Relaxed structures from a DFT study of a Si vacancy near the interface of SiO2 on Si0.75Ge0.25(001) strained to Si

They can include metastable forms and reference structures, such as a clean host or a free molecule. Learned potentials proposed many of the starting structures, and made any amorphous part.

A periodic cell (Ge20H6O69Si112, charge +2), relaxed in r2SCAN:
207
Lattice="10.8886 0 0 0 10.8886 0 0.5327 0.1803 30.2467" pbc="T T T"
O 2.826 8.161 0.165
O 8.359 2.663 0.291
Si 4.408 4.092 0.628
Si 1.678 7.075 0.622
Si 3.943 9.288 0.609
Si 7.471 7.333 0.742
Si 1.259 1.271 0.753
Si 7.295 1.521 0.818
Si 9.142 9.083 0.752
Si 9.476 3.68 0.954
Si 2.806 5.37 1.875
Si 5.587 8.171 1.917
Si 2.85 0.061 1.967
Si 8.342 5.489 1.985
Si 0.079 8.202 2
Si 5.696 2.75 2.055
Si 8.361 10.807 2.196
Si 10.899 2.403 2.382
Si 4.197 6.765 3.227
Si 4.231 1.404 3.324
Si 1.461 4.031 3.326
Si 7.023 4.111 3.384
Si 9.691 6.801 3.385
Si 6.819 9.531 3.387
Ge 1.483 9.583 3.372
Si 9.705 0.955 3.868
Si 2.884 2.772 4.686
Ge 5.57 5.466 4.747
Si 2.89 8.158 4.71
Si 8.309 8.241 4.675
Si 8.331 2.698 4.812
Ge 0.134 5.41 4.761
Ge 5.508 10.914 4.783
Si 9.635 9.79 5.887
Ge 1.501 6.858 6.124
Ge 6.968 6.885 6.14
Si 4.175 9.506 6.142
Ge 1.553 1.445 6.153
Ge 6.872 1.448 6.187
Si 4.177 4.133 6.15
Si 9.642 4.077 6.169
Si 10.978 8.353 7.348
Si 8.292 0.063 7.485
Si 10.976 2.73 7.535
Si 2.842 5.485 7.537
Si 8.302 5.466 7.509
Si 5.553 8.211 7.527
Si 2.819 10.848 7.504
Si 5.514 2.815 7.55
Si 4.141 1.435 8.838
Si 9.642 6.923 8.764
Si 9.613 1.393 8.907
Si 1.508 4.089 8.869
Si 6.938 4.13 8.89
Si 4.194 6.86 8.899
Si 1.437 9.544 8.864
Si 6.934 9.564 8.851
Ge 10.975 5.487 10.182
Si 2.82 8.227 10.247
Si 8.29 8.204 10.193
Ge 5.51 10.94 10.219
Si 2.849 2.764 10.268
Si 8.28 2.782 10.277
Ge 5.554 5.471 10.285
Ge 10.974 10.893 10.286
Si 9.64 4.132 11.649
Ge 1.497 6.816 11.644
Si 9.579 9.503 11.633
Si 4.147 9.598 11.642
Ge 1.507 1.398 11.673
Ge 6.864 1.452 11.675
Si 4.201 4.095 11.679
Ge 6.967 6.87 11.67
Si 11.015 2.774 13.011
Si 2.889 5.46 13.046
Si 10.917 8.127 12.987
Si 5.536 8.269 12.967
Si 8.193 10.848 12.966
Si 5.515 2.807 13.148
Si 8.319 5.467 13.07
Si 2.847 10.934 13.113
Si 9.57 1.341 14.211
Si 4.248 6.918 14.348
Si 1.411 9.454 14.29
Si 1.534 4.092 14.388
Si 6.849 9.554 14.417
Si 4.172 1.437 14.549
Si 6.961 4.166 14.479
Si 9.628 6.826 14.483
Si 10.868 10.785 15.541
Si 8.35 2.684 15.685
Si 2.791 8.187 15.685
Ge 11.067 5.435 15.8
Ge 5.758 5.773 15.815
Si 8.234 8.229 15.783
Si 3 2.993 15.923
Ge 5.552 10.933 15.907
O 1.028 0.922 16.267
Si 10.054 3.646 16.969
Si 7.276 1.191 17.141
Si 4.193 4.626 17.071
Si 1.795 6.6 17.102
Si 3.931 9.628 17.103
Si 9.389 9.774 17.074
Si 0.782 2.027 17.435
O 2.295 2.643 17.414
Ge 6.919 7.195 17.512
O 3.012 5.63 17.617
O 8.357 10.936 17.617
H 2.987 10.561 17.778
O 5.015 4.008 18.323
H 9.61 4.027 18.319
O 6.79 2.041 18.44
O 1.088 7.24 18.412
O 9.99 8.992 18.378
Si 5.315 8.582 18.632
O 11.176 1.231 18.748
Si 6.304 3.434 19.112
O 7.533 4.502 19.145
O 9.575 6.455 19.176
Si 10.623 7.705 19.157
Si 8.006 6.045 19.408
O 5.918 9.882 19.446
O 4.769 7.538 19.779
Si 10.909 1.272 20.347
O 5.817 3.145 20.603
O 11.044 8.178 20.637
O 9.322 1.216 20.718
O 0.664 2.648 20.86
O 4.634 0.816 21
O 7.758 6.333 20.995
Si 5.63 10.439 20.953
O 0.696 10.814 20.959
O 3.243 2.998 21.251
Si 4.578 7.686 21.396
Si 4.698 2.366 21.47
O 1.585 5.001 21.633
Si 10.93 9.474 21.602
O 7.032 10.93 21.557
O 3.056 7.281 21.746
Si 8.587 0.28 21.835
Si 1.762 3.38 21.787
O 4.938 9.223 21.779
O 9.345 9.738 21.84
O 5.545 6.704 22.23
Si 7.032 6.114 22.442
Si 2.328 6.092 22.569
O 6.983 4.551 22.881
O 5.207 2.531 23
O 0.78 9.19 22.999
O 8.73 0.969 23.282
O 1.472 2.847 23.283
O 3.453 5.25 23.376
O 7.742 6.933 23.647
O 1.331 6.719 23.667
Si 6.199 3.497 23.844
H 1.925 3.241 24.034
Si 0.671 8.099 24.181
O 10.03 7.801 24.527
Si 8.087 1.204 24.735
O 7.198 2.557 24.697
O 5.331 4.354 24.914
Si 3.916 5.121 24.908
Si 8.615 7.222 24.979
O 7.193 10.795 25.172
O 1.401 8.66 25.493
O 2.748 4.225 25.605
O 4.057 6.578 25.582
O 9.322 1.425 25.759
O 8.816 5.838 25.821
O 7.95 8.348 25.947
O 5.436 8.846 25.991
Si 6.892 9.553 26.174
H 2.846 10.633 26.158
O 0.762 2.673 26.403
Si 4.538 7.671 26.672
Si 2.155 9.45 26.676
Si 10.156 2.221 26.875
Si 2.04 3.537 26.878
O 9.354 3.583 27.254
Si 8.975 5.162 27.279
O 3.241 8.401 27.315
O 3.124 2.565 27.592
O 5.247 4.166 27.677
O 6.953 10.18 27.685
O 5.39 6.85 27.799
O 1.075 9.929 27.796
O 1.621 4.706 27.915
O 5.45 1.479 28.038
O 10.348 1.187 28.121
O 7.578 5.338 28.07
O 10.154 5.934 28.112
Si 4.568 2.812 28.266
Si 6 5.452 28.335
Si 6.187 0.223 28.752
Si 11.03 10.77 28.8
Si 0.589 5.442 28.903
O 9.914 9.772 29.449
O 5.08 10.205 29.534
O 1.369 6.695 29.584
H 7.719 7.288 29.555
O 7.252 0.831 29.816
O 4.391 3.106 29.86
O 11.034 4.376 30.046
O 5.753 5.365 29.955
O 1 0.348 30.095
H 2.253 2.532 30.122

A periodic cell (Ge20H6O69Si112, charge +2), relaxed in r2SCAN:
207
Lattice="10.8886 0 0 0 10.8886 0 0.5327 0.1803 30.2467" pbc="T T T"
O 2.817 8.106 0.121
O 8.397 2.63 0.205
Si 4.196 8.867 0.376
Si 4.308 4.084 0.626
Si 1.607 7.011 0.585
Si 7.278 1.526 0.705
Si 9.593 3.626 0.747
Si 7.559 7.315 0.664
Si 9.204 9.11 0.704
H 2.901 0.931 1.056
Si 1.465 0.599 1.296
Si 2.786 5.387 1.867
Si 8.431 5.44 1.885
Si 0.091 8.176 1.947
Si 5.708 2.775 1.968
Si 5.694 8.059 1.982
Si 0.199 2.456 2.143
Si 8.319 10.839 2.059
Si 1.401 9.75 3.086
Si 4.156 6.777 3.248
Si 1.49 4.037 3.317
Si 7.006 4.19 3.324
Si 9.705 6.774 3.339
Si 6.891 9.554 3.372
Si 9.597 1.312 3.497
Si 4.423 1.593 3.498
Si 2.847 8.331 4.492
Si 2.867 2.771 4.735
Si 8.292 2.801 4.729
Ge 0.14 5.406 4.739
Ge 5.532 5.461 4.704
Si 8.306 8.158 4.676
Ge 0.098 10.822 4.787
Ge 5.522 10.864 4.776
Ge 1.541 6.919 6.015
Ge 1.499 1.376 6.129
Ge 6.943 1.452 6.148
Ge 6.939 6.845 6.12
Si 4.123 9.509 6.112
Si 4.211 4.114 6.154
Si 9.654 4.074 6.158
Si 9.608 9.474 6.151
Si 11.008 2.733 7.526
Si 5.538 2.761 7.535
Si 8.295 5.435 7.501
Si 2.856 5.514 7.475
Si 5.528 8.198 7.492
Si 11.005 8.161 7.49
Si 2.834 10.883 7.517
Si 8.296 10.884 7.509
Si 1.511 4.105 8.837
Si 9.653 6.802 8.848
Si 4.176 1.388 8.855
Si 9.633 1.382 8.888
Si 6.951 4.091 8.885
Si 4.204 6.843 8.887
Si 1.47 9.515 8.865
Si 6.902 9.55 8.856
Si 2.874 2.769 10.231
Ge 11 5.412 10.242
Si 8.292 8.175 10.182
Ge 5.52 10.917 10.249
Si 8.296 2.745 10.274
Ge 5.564 5.444 10.267
Si 2.844 8.205 10.256
Ge 10.988 10.866 10.271
Ge 1.53 1.393 11.644
Si 9.589 9.479 11.622
Ge 6.887 1.419 11.685
Si 4.214 4.076 11.674
Si 9.656 4.07 11.68
Ge 1.511 6.795 11.653
Ge 6.977 6.842 11.666
Si 4.166 9.569 11.663
Si 11.039 2.724 13.028
Si 10.936 8.11 12.986
Si 5.558 8.237 12.977
Si 8.22 10.826 12.968
Si 5.534 2.789 13.141
Si 2.909 5.439 13.051
Si 8.334 5.438 13.068
Si 2.854 10.915 13.103
Si 9.604 1.294 14.227
Si 1.424 9.438 14.293
Si 1.557 4.063 14.393
Si 4.271 6.89 14.358
Si 6.88 9.528 14.415
Si 4.188 1.423 14.543
Si 6.978 4.141 14.484
Si 9.648 6.801 14.479
Si 10.895 10.754 15.565
Si 8.381 2.659 15.68
Si 2.818 8.172 15.686
Ge 11.089 5.411 15.801
Ge 5.778 5.746 15.826
Si 8.267 8.211 15.785
Si 3.022 2.969 15.934
Ge 5.576 10.915 15.889
O 1.064 0.895 16.278
Si 10.08 3.616 16.973
Si 7.3 1.171 17.131
Si 4.213 4.604 17.084
Si 1.818 6.584 17.099
Si 3.964 9.618 17.102
Si 9.416 9.755 17.086
Si 0.808 1.996 17.444
O 2.317 2.62 17.43
Ge 6.945 7.185 17.505
O 3.03 5.611 17.623
O 8.368 10.91 17.62
H 3.023 10.552 17.779
O 5.025 3.991 18.348
H 9.635 3.993 18.324
O 6.806 2.024 18.426
O 1.114 7.234 18.407
O 9.996 8.973 18.402
Si 5.358 8.584 18.631
O 11.196 1.184 18.751
Si 6.333 3.416 19.105
O 7.558 4.487 19.13
O 9.609 6.423 19.162
Si 10.646 7.682 19.156
Si 8.034 6.03 19.381
O 5.971 9.87 19.468
O 4.795 7.539 19.77
Si 10.95 1.234 20.352
O 5.881 3.12 20.608
O 11.064 8.14 20.645
O 9.368 1.195 20.754
O 0.724 2.614 20.833
O 4.684 0.798 21.031
O 7.791 6.331 20.969
Si 5.682 10.421 20.976
O 0.73 10.775 20.976
O 3.304 2.989 21.242
Si 4.61 7.673 21.385
Si 4.756 2.354 21.475
O 1.623 4.973 21.62
Si 10.959 9.434 21.613
O 7.076 10.919 21.603
O 3.086 7.269 21.736
Si 1.813 3.351 21.762
O 4.985 9.201 21.794
Si 8.637 0.258 21.871
O 9.378 9.708 21.864
O 5.571 6.672 22.206
Si 7.069 6.112 22.412
Si 2.375 6.064 22.547
O 7.059 4.551 22.871
O 5.265 2.538 23.006
O 0.795 9.134 23.016
O 8.81 0.935 23.328
O 1.522 2.802 23.251
O 3.524 5.219 23.323
O 7.759 6.966 23.609
O 1.402 6.675 23.679
Si 6.274 3.501 23.833
H 2.02 3.155 23.994
Si 0.707 8.037 24.193
O 10.079 7.687 24.554
O 7.271 2.558 24.694
Si 8.119 1.18 24.757
O 5.415 4.374 24.902
Si 3.965 5.071 24.855
Si 8.617 7.201 24.958
O 7.169 10.786 25.126
O 2.828 4.099 25.497
O 1.412 8.618 25.515
O 4.021 6.514 25.574
O 8.698 5.797 25.79
O 9.284 1.34 25.882
O 7.995 8.369 25.918
O 5.467 8.751 25.889
H 2.928 10.588 26.019
Si 6.881 9.528 26.103
O 0.707 2.712 26.26
Si 4.554 7.618 26.617
Si 2.226 9.452 26.624
Si 1.98 3.567 26.754
Si 10.18 2.215 26.894
Si 8.914 5.139 27.248
O 9.36 3.576 27.256
O 3.31 8.412 27.287
O 2.939 2.6 27.631
O 1.554 4.863 27.624
O 6.84 10.179 27.613
O 5.148 4.107 27.688
O 5.388 6.808 27.772
O 1.228 10.009 27.775
O 10.07 6.002 28.031
O 5.212 1.431 28.062
O 7.521 5.242 28.063
O 10.562 1.276 28.184
Si 4.384 2.805 28.3
Si 5.945 5.384 28.316
Si 6.116 0.247 28.677
Si 0.559 5.494 28.717
Si 11.254 10.845 28.843
O 1.359 6.679 29.489
H 7.68 7.304 29.501
O 10.093 9.872 29.451
O 5.1 10.154 29.551
O 7.199 0.924 29.655
O 11.049 4.329 29.766
O 4.164 3.138 29.88
O 5.679 5.329 29.931
O 1.334 0.333 30.108

A periodic cell (Ge20H6O69Si112, charge +1, net moment 1 μB), relaxed in r2SCAN:
207
Lattice="10.8886 0 0 0 10.8886 0 0.5327 0.1803 30.2467" pbc="T T T"
O 2.814 8.166 0.163
O 8.358 2.654 0.294
Si 4.405 4.095 0.643
Si 1.67 7.078 0.636
Si 3.934 9.289 0.619
Si 1.258 1.272 0.766
Si 7.294 1.515 0.832
Si 7.467 7.332 0.751
Si 9.137 9.082 0.767
Si 9.475 3.669 0.965
Si 2.8 5.371 1.882
Si 5.578 8.168 1.919
Si 2.85 0.063 1.977
Si 8.342 5.484 1.987
Si 0.075 8.205 2.01
Si 5.695 2.748 2.061
Si 8.359 10.807 2.21
Si 10.893 2.394 2.397
Si 4.192 6.766 3.237
Si 4.223 1.415 3.334
Si 1.463 4.023 3.331
Si 7.027 4.106 3.391
Si 9.685 6.799 3.389
Si 6.809 9.528 3.387
Ge 1.473 9.596 3.39
Si 9.721 0.923 3.894
Si 2.872 2.767 4.709
Ge 5.567 5.46 4.75
Si 2.889 8.163 4.717
Si 8.29 8.23 4.676
Si 8.34 2.69 4.814
Ge 0.131 5.407 4.76
Ge 5.501 10.913 4.784
Si 9.62 9.791 5.857
Ge 1.451 1.352 6.016
Si 4.17 4.125 6.14
Ge 1.5 6.856 6.124
Ge 6.96 6.879 6.139
Ge 6.871 1.447 6.185
Si 9.648 4.068 6.174
Si 4.164 9.517 6.153
Si 10.974 8.361 7.336
Si 8.291 0.057 7.481
Si 11.009 2.714 7.506
Si 5.513 2.818 7.547
Si 2.844 5.483 7.535
Si 8.304 5.465 7.506
Si 5.549 8.215 7.527
Si 2.8 10.897 7.475
Si 4.142 1.427 8.826
Si 9.649 6.925 8.756
Si 1.448 9.558 8.838
Si 6.933 9.568 8.85
Si 9.623 1.401 8.884
Si 1.501 4.081 8.854
Si 6.939 4.128 8.885
Si 4.192 6.859 8.895
Ge 5.512 0.063 10.212
Ge 10.985 5.489 10.173
Si 2.821 8.236 10.236
Si 8.292 8.204 10.186
Si 2.856 2.769 10.256
Si 8.286 2.781 10.268
Ge 5.556 5.472 10.282
Ge 10.976 10.894 10.269
Si 9.645 4.134 11.64
Ge 1.498 6.822 11.636
Si 9.584 9.507 11.624
Si 4.152 9.604 11.634
Ge 1.511 1.401 11.658
Ge 6.871 1.449 11.671
Si 4.203 4.093 11.675
Ge 6.97 6.871 11.666
Si 11.018 2.775 13.002
Si 2.893 5.464 13.041
Si 10.922 8.132 12.983
Si 5.539 8.274 12.963
Si 8.202 10.853 12.962
Si 5.519 2.807 13.144
Si 8.322 5.468 13.065
Si 2.848 10.935 13.104
Si 9.585 1.337 14.21
Si 4.255 6.92 14.343
Si 1.411 9.461 14.287
Si 1.538 4.088 14.38
Si 6.857 9.557 14.411
Si 4.168 1.44 14.545
Si 6.963 4.167 14.474
Si 9.631 6.831 14.477
Si 10.875 10.787 15.548
Si 8.354 2.682 15.677
Si 2.793 8.188 15.679
Ge 11.072 5.436 15.791
Ge 5.756 5.769 15.818
Si 8.243 8.237 15.787
Si 3.003 2.997 15.923
Ge 5.556 10.936 15.899
O 1.04 0.919 16.28
Si 10.054 3.648 16.96
Si 7.281 1.191 17.135
Si 4.195 4.624 17.061
Si 1.799 6.598 17.094
Si 3.939 9.625 17.096
Si 9.398 9.78 17.067
Si 0.784 2.033 17.433
O 2.292 2.652 17.419
Ge 6.923 7.196 17.499
O 3.016 5.632 17.618
O 8.358 10.936 17.621
H 3 10.555 17.784
O 5.01 4.007 18.325
H 9.614 4.028 18.313
O 6.792 2.041 18.437
O 1.088 7.237 18.407
O 9.988 8.994 18.381
Si 5.323 8.576 18.622
O 11.179 1.245 18.755
Si 6.303 3.434 19.104
Si 10.622 7.704 19.147
O 7.532 4.501 19.151
O 9.575 6.453 19.18
Si 8.001 6.049 19.397
O 5.921 9.875 19.449
O 4.77 7.539 19.778
Si 10.906 1.273 20.348
O 5.818 3.141 20.599
O 11.046 8.174 20.632
O 9.318 1.216 20.722
O 0.658 2.644 20.882
Si 5.628 10.435 20.949
O 4.631 0.813 21
O 7.756 6.335 20.992
O 0.69 10.813 20.96
O 3.242 2.995 21.254
Si 4.579 7.686 21.391
Si 4.699 2.364 21.464
O 1.585 4.998 21.642
Si 10.924 9.469 21.594
O 7.026 10.931 21.562
O 3.057 7.278 21.747
Si 8.584 0.275 21.833
Si 1.764 3.377 21.796
O 4.935 9.223 21.781
O 9.339 9.732 21.833
O 5.544 6.705 22.232
Si 7.032 6.115 22.436
Si 2.33 6.092 22.572
O 6.981 4.552 22.88
O 5.207 2.53 22.995
O 0.77 9.188 22.995
O 8.731 0.957 23.283
O 1.484 2.848 23.296
O 3.454 5.249 23.381
O 7.742 6.93 23.647
O 1.333 6.722 23.67
Si 6.198 3.496 23.84
H 1.936 3.249 24.044
Si 0.669 8.101 24.181
O 10.029 7.796 24.53
Si 8.089 1.201 24.736
O 7.201 2.554 24.689
O 5.331 4.348 24.913
Si 3.917 5.119 24.913
Si 8.611 7.22 24.981
O 7.192 10.796 25.177
O 1.398 8.669 25.489
O 2.746 4.227 25.611
O 4.063 6.577 25.581
O 9.326 1.426 25.755
O 8.811 5.837 25.824
O 7.947 8.351 25.945
O 5.433 8.847 25.993
Si 6.888 9.555 26.181
H 2.845 10.632 26.17
O 0.761 2.676 26.41
Si 4.538 7.669 26.676
Si 2.149 9.449 26.684
Si 10.156 2.218 26.88
Si 2.04 3.539 26.888
O 9.348 3.58 27.25
Si 8.973 5.16 27.284
O 3.235 8.395 27.312
O 3.126 2.566 27.594
O 5.245 4.166 27.678
O 6.946 10.181 27.689
O 5.392 6.849 27.799
O 1.068 9.925 27.798
O 1.622 4.709 27.921
O 5.448 1.479 28.043
O 10.345 1.179 28.119
O 7.576 5.335 28.07
O 10.156 5.929 28.11
Si 4.568 2.813 28.276
Si 5.999 5.45 28.344
Si 6.183 0.222 28.765
Si 11.027 10.767 28.812
Si 0.586 5.439 28.915
O 9.911 9.771 29.457
O 5.073 10.203 29.536
O 1.361 6.693 29.593
H 7.717 7.293 29.562
O 7.252 0.83 29.82
O 4.389 3.112 29.864
O 11.026 4.364 30.043
O 5.75 5.365 29.958
O 1.003 0.352 30.094
H 2.25 2.528 30.128

A periodic cell (Ge20H6O69Si112, charge -2), relaxed in r2SCAN:
207
Lattice="10.8886 0 0 0 10.8886 0 0.5327 0.1803 30.2467" pbc="T T T"
O 2.841 8.174 0.139
O 8.385 2.639 0.323
Si 1.71 7.065 0.634
Si 3.964 9.293 0.635
Si 1.301 1.31 0.741
Si 4.473 4.078 0.704
Si 7.479 7.311 0.808
Si 9.149 9.058 0.814
Si 7.385 1.461 0.929
Si 9.509 3.652 1.007
Si 2.858 0.038 1.933
Si 2.859 5.391 1.885
Si 8.362 5.458 2.033
Si 0.133 8.179 1.967
Si 5.602 8.189 1.954
Si 5.746 2.706 2.112
Si 8.542 10.81 2.318
Si 0.051 2.381 2.408
Si 4.191 1.406 3.338
Si 1.494 4.039 3.304
Si 4.201 6.802 3.28
Si 9.703 6.825 3.395
Si 6.871 9.564 3.394
Ge 1.254 9.796 3.364
Si 7.105 4.034 3.465
Si 10.182 0.725 4.094
Si 2.787 8.27 4.606
Si 2.828 2.753 4.732
Ge 5.561 5.428 4.736
Si 8.291 8.231 4.72
Ge 5.506 0.032 4.777
Si 8.509 2.551 4.81
Ge 0.133 5.405 4.751
Ge 1.205 1.357 5.882
Si 9.6 9.795 5.917
Si 4.14 4.119 6.126
Ge 1.485 6.911 6.083
Ge 6.915 6.888 6.124
Si 4.084 9.553 6.104
Ge 6.894 1.461 6.171
Si 9.625 4.083 6.182
Si 10.921 8.349 7.338
Si 2.677 0.073 7.367
Si 5.49 2.814 7.518
Si 11.011 2.764 7.516
Si 2.814 5.513 7.497
Si 8.263 5.485 7.491
Si 5.485 8.248 7.488
Si 8.243 10.912 7.5
Si 4.068 1.427 8.763
Si 9.617 6.927 8.757
Si 1.417 9.578 8.796
Si 9.589 1.425 8.856
Si 1.466 4.129 8.853
Si 6.906 4.132 8.866
Si 4.155 6.881 8.871
Si 6.862 9.587 8.854
Ge 5.432 0.08 10.186
Si 2.831 2.794 10.221
Si 8.256 2.79 10.249
Ge 10.948 5.505 10.18
Si 8.247 8.219 10.167
Si 2.785 8.264 10.208
Ge 10.941 10.908 10.234
Ge 5.525 5.486 10.253
Ge 1.48 1.418 11.625
Ge 6.822 1.458 11.641
Si 9.613 4.139 11.632
Ge 1.46 6.852 11.621
Ge 6.936 6.882 11.649
Si 9.547 9.526 11.6
Si 4.105 9.622 11.627
Si 4.171 4.11 11.653
Si 5.506 8.29 12.943
Si 8.166 10.873 12.94
Si 10.988 2.779 12.986
Si 2.86 5.484 13.017
Si 10.887 8.158 12.97
Si 5.486 2.821 13.124
Si 8.289 5.478 13.051
Si 2.803 10.954 13.09
Si 9.559 1.342 14.201
Si 4.223 6.936 14.324
Si 1.369 9.484 14.283
Si 1.509 4.101 14.36
Si 6.827 9.57 14.392
Si 4.133 1.455 14.529
Si 6.934 4.174 14.458
Si 9.599 6.845 14.458
Si 10.84 10.8 15.551
Si 8.323 2.689 15.666
Si 2.76 8.203 15.663
Ge 11.044 5.45 15.774
Ge 5.724 5.777 15.8
Si 8.217 8.254 15.773
Si 2.976 3.016 15.903
Ge 5.526 10.95 15.885
O 1.009 0.911 16.314
Si 10.025 3.661 16.945
Si 4.166 4.64 17.042
Si 7.251 1.199 17.121
Si 1.773 6.608 17.071
Si 3.917 9.628 17.089
Si 9.363 9.792 17.057
Si 0.76 2.058 17.426
O 2.267 2.675 17.412
Ge 6.898 7.202 17.48
O 2.988 5.646 17.619
O 8.324 10.945 17.634
H 2.991 10.545 17.813
O 4.974 4.022 18.324
H 9.597 4.032 18.307
O 6.76 2.048 18.435
O 1.065 7.25 18.395
O 9.952 9.008 18.387
Si 5.306 8.572 18.606
O 11.183 1.299 18.783
Si 6.271 3.446 19.085
Si 10.598 7.713 19.127
O 7.502 4.51 19.151
O 9.555 6.459 19.177
Si 7.974 6.063 19.376
O 5.906 9.867 19.453
O 4.764 7.541 19.786
Si 10.901 1.284 20.365
O 5.792 3.153 20.59
O 11.035 8.173 20.62
O 9.311 1.212 20.729
Si 5.624 10.428 20.948
O 4.632 0.81 21.011
O 0.642 2.635 20.96
O 7.752 6.334 20.985
O 0.681 10.812 20.96
O 3.232 2.975 21.294
Si 4.585 7.681 21.395
Si 4.702 2.362 21.472
Si 10.922 9.46 21.587
O 7.024 10.919 21.561
O 1.593 4.99 21.688
Si 8.58 0.266 21.837
O 3.067 7.267 21.765
O 4.932 9.22 21.792
O 9.338 9.723 21.834
Si 1.764 3.369 21.851
O 5.554 6.707 22.24
Si 7.045 6.114 22.435
Si 2.348 6.089 22.608
O 6.994 4.548 22.878
O 5.232 2.523 22.995
O 0.782 9.18 22.98
O 8.734 0.946 23.282
O 1.502 2.854 23.357
O 3.474 5.251 23.412
O 7.767 6.928 23.638
O 1.352 6.73 23.696
Si 6.221 3.489 23.847
H 1.947 3.264 24.108
Si 0.686 8.117 24.194
O 10.042 7.812 24.519
Si 8.114 1.188 24.75
O 7.226 2.544 24.685
O 5.355 4.337 24.916
Si 3.94 5.108 24.949
Si 8.633 7.214 24.984
O 7.217 10.782 25.182
O 1.422 8.703 25.482
O 2.771 4.202 25.622
O 4.104 6.569 25.601
O 9.373 1.424 25.728
O 8.849 5.825 25.798
O 7.966 8.343 25.939
O 5.463 8.844 26.049
Si 6.922 9.555 26.223
H 2.878 10.618 26.224
O 0.825 2.613 26.427
Si 4.57 7.653 26.723
Si 2.161 9.441 26.726
Si 10.2 2.192 26.887
Si 2.098 3.486 26.921
O 9.399 3.57 27.203
Si 9.033 5.153 27.273
O 3.24 8.361 27.314
O 3.228 2.533 27.571
O 5.317 4.145 27.687
O 7.034 10.2 27.701
O 5.428 6.819 27.819
O 1.06 9.907 27.808
O 1.663 4.644 27.937
O 7.632 5.336 28.041
O 10.242 5.921 28.041
O 10.335 1.139 28.103
O 5.542 1.471 28.097
Si 4.644 2.797 28.32
Si 6.061 5.426 28.38
Si 6.264 0.201 28.832
Si 0.633 5.418 28.924
Si 11.02 10.745 28.854
O 1.449 6.659 29.543
O 9.907 9.75 29.474
O 5.148 10.137 29.509
H 7.722 7.276 29.613
O 7.329 0.781 29.89
O 4.431 3.123 29.883
H 2.247 2.505 30.008
O 10.995 4.366 30.017
O 5.833 5.324 29.977
O 1.009 0.373 30.086
